Relaxed crystal structures

RhPdCu2 (Fm-3m), relaxed in r2SCAN:
{"group": "Fm-3m", "cell": {"a": 5.927}, "sites": [["Cu", "8c", 0.25, 0.25, 0.25], ["Pd", "4a", 0, 0, 0], ["Rh", "4b", 0.5, 0.5, 0.5]]}

KPd2Cu3 (P6/mmm), relaxed in r2SCAN:
{"group": "P6/mmm", "cell": {"a": 5.283, "c": 4.147}, "sites": [["K", "1a", 0, 0, 0], ["Pd", "2c", "1/3", "2/3", 0], ["Cu", "3g", 0.5, 0, 0.5]]}

Pd3Cu4Ag (Im-3m), relaxed in r2SCAN:
{"group": "Im-3m", "cell": {"a": 5.992}, "sites": [["Ag", "2a", 0, 0, 0], ["Pd", "6b", 0, 0.5, 0.5], ["Cu", "8c", 0.25, 0.25, 0.25]]}

PdCu (Pm-3m), relaxed in OFR2:
{"group": "Pm-3m", "cell": {"a": 2.963}, "sites": [["Cu", "1a", 0, 0, 0], ["Pd", "1b", 0.5, 0.5, 0.5]]}
